Relaxed surfaces of Mg5S6 (R-3m)

Miller indices refer to the conventional cell with roughly a = 3.7 Å, c = 51.3 Å. A slab's termination, or an adsorbate's site, needn't be the most stable one. Unless it was free, the lattice is the bulk crystal's, which may come from another functional.

A (1 0 -1 10) slab (20 Mg and 24 S atoms), relaxed in r2SCAN:
44
Lattice="3.743 0 0 0 19.79 0 0 0 23.5987" pbc="T T F"
S 0 1.981 6.883
Mg 1.871 3.537 7.54
S 0 5.483 7.504
S 0 9.141 7.694
Mg 1.871 7.268 7.799
S 0 12.779 7.829
S 0 0.135 7.906
S 0 16.423 7.901
Mg 1.871 10.918 7.965
Mg 1.871 18.199 8.041
Mg 1.871 14.568 8.07
S 1.871 3.716 9.976
Mg 0 5.395 10.128
S 1.871 7.23 10.317
Mg 0 9.028 10.294
Mg 0 12.706 10.422
Mg 0 0.27 10.5
S 1.871 10.867 10.477
Mg 0 16.39 10.511
S 1.871 14.55 10.563
S 1.871 18.234 10.595
S 1.871 1.875 10.924
S 0 5.526 12.675
S 0 8.957 13.004
S 0 12.641 13.036
Mg 1.871 7.131 13.099
Mg 1.871 10.801 13.088
S 0 16.324 13.121
Mg 1.871 14.486 13.176
S 0 0.172 13.282
Mg 1.871 18.163 13.304
Mg 1.871 2.006 13.471
S 0 3.686 13.623
Mg 0 12.623 15.529
Mg 0 8.992 15.558
Mg 0 16.273 15.634
S 1.871 7.267 15.693
S 1.871 10.769 15.698
Mg 0 0.133 15.8
S 1.871 14.412 15.77
S 1.871 18.05 15.904
S 1.871 1.918 16.094
Mg 0 3.864 16.059
S 1.871 5.42 16.716

A (1 0 -1 13) slab (50 Mg and 60 S atoms), relaxed in r2SCAN with the first 44 atoms held:
110
Lattice="7.486 0 0 -1.8715 21.7301 0 0 0 26.6862" pbc="T T F"
Mg 1.871 9.457 11.948
Mg 5.614 9.457 11.948
S 0 11.122 11.954
S 3.743 11.122 11.954
S 0 7.599 12.106
S 3.743 7.599 12.106
Mg 1.871 5.765 12.244
Mg 5.614 5.765 12.244
S 0 3.93 12.382
S 3.743 3.93 12.382
Mg 1.871 2.095 12.52
Mg 5.614 2.095 12.52
S 0 0.261 12.658
S 3.743 0.261 12.658
Mg 0 20.156 12.797
Mg 3.743 20.156 12.797
S 1.871 18.322 12.934
S 5.614 18.322 12.934
S 1.871 14.799 13.087
S 5.614 14.799 13.087
Mg 0 16.463 13.093
Mg 3.743 16.463 13.093
Mg 0 11.553 14.421
Mg 3.743 11.553 14.421
S 1.871 13.217 14.427
S 5.614 13.217 14.427
S 1.871 9.694 14.58
S 5.614 9.694 14.58
Mg 0 7.86 14.717
Mg 3.743 7.86 14.717
S 1.871 6.025 14.856
S 5.614 6.025 14.856
Mg 0 4.191 14.994
Mg 3.743 4.191 14.994
S 1.871 2.356 15.132
S 5.614 2.356 15.132
Mg 0 0.521 15.27
Mg 3.743 0.521 15.27
S 0 20.418 15.408
S 3.743 20.418 15.408
S 0 16.894 15.56
S 3.743 16.894 15.56
Mg 1.871 18.559 15.566
Mg 5.614 18.559 15.566
S 0 3.08 6.974
S 1.871 21.682 7.361
Mg 1.616 1.363 7.464
Mg 5.869 1.363 7.464
S 5.614 21.215 7.462
S 5.614 17.74 7.721
S 1.871 17.863 7.703
S 5.618 10.532 7.828
S 1.872 10.554 7.823
Mg 0.002 19.549 7.775
Mg 3.738 19.55 7.775
S 5.613 14.11 7.977
S 1.87 14.172 7.978
Mg -0.021 15.916 8.033
Mg 3.76 15.916 8.033
Mg -0.006 12.162 8.241
Mg 3.754 12.158 8.241
S 1.869 9.035 9.289
S 5.618 9.02 9.297
Mg -0.001 3.774 9.362
Mg 3.742 7.333 9.535
S 1.893 5.567 9.617
S 5.593 5.563 9.618
Mg 0.002 7.318 9.555
S 1.903 1.905 9.904
S 5.584 1.903 9.905
Mg 3.743 3.826 9.943
Mg 3.743 0.088 9.983
Mg 7.485 -0.001 10.086
S 0.017 19.93 10.239
S 3.725 19.929 10.239
Mg 1.871 18.066 10.321
Mg 5.614 18.054 10.309
S 3.742 16.25 10.515
S -0.001 16.25 10.515
S 0.003 12.696 10.62
S 3.739 12.695 10.619
Mg 1.871 14.37 10.599
Mg 5.614 14.357 10.587
Mg 5.614 13.571 16.815
S 0.001 15.356 16.981
S 3.742 15.357 16.981
Mg 1.873 9.92 17.063
Mg 5.612 9.911 17.073
S -0.027 11.736 17.078
S 3.77 11.741 17.077
Mg 1.871 13.566 17.25
Mg 1.872 6.274 17.33
Mg 5.613 6.275 17.33
S 0.002 8.076 17.354
S 3.74 8.09 17.356
Mg 1.89 2.66 17.595
Mg 5.596 2.66 17.595
S 0 4.422 17.636
S 3.743 4.462 17.63
S 0.001 0.797 17.899
S 3.743 0.869 17.904
Mg -0.019 20.82 17.939
Mg 3.763 20.82 17.939
S 1.872 19.206 18.116
S 5.615 18.994 18.265
Mg 0.305 16.243 19.26
Mg 3.436 16.243 19.26
S 1.871 14.41 19.664
S 5.614 17.437 19.72
S 1.871 18.053 19.858

A (10-17) slab (40 Mg and 48 S atoms), relaxed in r2SCAN:
88
Lattice="7.486 0 0 -1.8715 18.2236 0 0 0 26.1166" pbc="T T F"
Mg 0.001 0.684 7.572
S 1.865 2.057 7.562
S 5.622 2.056 7.563
S 1.872 10.838 7.936
S 5.617 10.827 7.92
Mg 3.744 3.64 8.081
Mg 0 3.709 8.109
S 1.88 5.499 8.261
S 5.606 5.497 8.26
Mg -0.001 7.179 8.632
Mg 3.743 7.181 8.622
S 1.872 8.882 8.715
S 5.614 8.88 8.721
Mg -0.009 12.249 8.808
Mg 3.755 12.248 8.804
S 1.873 14.148 9.034
S 5.617 14.169 9.026
Mg 0.052 15.844 9.599
Mg 3.692 15.844 9.6
S 5.614 17.659 9.611
S 1.871 17.69 9.779
Mg 1.97 1.338 10.05
Mg 5.517 1.337 10.05
S 0 3.161 10.569
S 3.743 3.181 10.557
Mg 1.854 4.978 10.83
Mg 5.632 4.978 10.83
S 0 6.807 11.176
S 3.743 6.803 11.158
S -0.001 12.079 11.247
S 3.745 12.083 11.24
Mg 1.875 8.614 11.306
Mg 5.611 8.613 11.313
Mg 1.873 13.711 11.644
Mg 5.615 13.719 11.631
S 0.001 10.132 11.945
S 3.743 10.14 11.95
S -0.018 15.496 12.066
S 3.762 15.498 12.066
Mg 1.871 17.308 12.303
Mg 5.615 17.3 12.4
S 1.856 0.857 12.671
S 5.63 0.857 12.671
Mg 0 2.689 13.046
Mg 3.743 2.693 13.07
S 1.887 4.524 13.446
S 5.599 4.524 13.445
Mg 3.742 6.306 13.717
Mg 0 6.297 13.814
S 1.889 8.109 14.05
S 5.595 8.107 14.05
S 1.871 13.473 14.171
S 5.615 13.465 14.167
Mg -0.001 9.894 14.472
Mg 3.743 9.886 14.485
Mg -0.004 14.991 14.811
Mg 3.746 14.993 14.804
S 1.872 11.526 14.87
S 5.612 11.522 14.876
S 1.871 16.798 14.94
S 5.614 16.802 14.958
Mg 1.889 0.403 15.287
Mg 5.597 0.403 15.287
S 3.743 2.22 15.547
S 0 2.2 15.56
Mg 1.773 4.043 16.067
Mg 5.712 4.044 16.067
S 0 5.915 16.337
S 3.744 5.946 16.505
Mg 1.819 7.761 16.517
Mg 5.666 7.761 16.517
S 3.741 9.436 17.09
S -0.001 9.458 17.083
Mg 1.881 11.356 17.309
Mg 5.602 11.357 17.313
S 0 14.723 17.402
S 3.743 14.725 17.395
Mg 1.872 16.426 17.484
Mg 5.614 16.424 17.495
S -0.009 18.106 17.855
S 3.752 18.108 17.857
Mg -0.001 1.741 18.036
Mg 3.743 1.672 18.007
S 0 12.767 18.181
S 3.741 12.778 18.197
Mg 3.742 4.697 18.545
S 1.878 3.324 18.554
S 5.606 3.325 18.554
